Relaxed crystal structures

Hf3Se2 (I4/mmm), relaxed in r2SCAN:
{"group": "I4/mmm", "cell": {"a": 3.55, "c": 17.374}, "sites": [["Hf", "2a", 0, 0, 0], ["Hf", "4e", 0, 0, 0.3965], ["Se", "4e", 0, 0, 0.1644]]}

Hf3Se2 (P63/mmc), relaxed in r2SCAN:
{"group": "P6_3/mmc", "cell": {"a": 3.471, "c": 19.416}, "sites": [["Hf", "2c", "1/3", "2/3", 0.25], ["Hf", "4f", "1/3", "2/3", 0.0588], ["Se", "4e", 0, 0, 0.1558]]}

SrHf4Se8 (R-3m), relaxed in r2SCAN:
{"group": "R-3m", "cell": {"a": 7.519, "c": 22.206}, "sites": [["Sr", "3a", 0, 0, 0], ["Hf", "3b", 0, 0, 0.5], ["Hf", "9d", 0.5, 0, 0.5], ["Se", "6c", 0, 0, 0.2371], ["Se", "18h", 0.1642, 0.8358, 0.5717]]}

K2Hf3Se6 (C2/m), relaxed in r2SCAN:
{"group": "C2/m", "cell": {"a": 6.577, "b": 11.393, "c": 8.211, "beta": 105.54}, "sites": [["K", "4g", 0, 0.1663, 0], ["Hf", "2c", 0, 0, 0.5], ["Hf", "4h", 0, 0.3324, 0.5], ["Se", "4i", 0.2695, 0, 0.3015], ["Se", "8j", 0.235, 0.1652, 0.6992]]}

K2Hf3Se6 (P-31m), relaxed in r2SCAN:
{"group": "P-31m", "cell": {"a": 6.559, "c": 8.058}, "sites": [["K", "2d", "1/3", "2/3", 0.5], ["Hf", "1a", 0, 0, 0], ["Hf", "2c", "1/3", "2/3", 0], ["Se", "6k", 0.3318, 0, 0.1965]]}
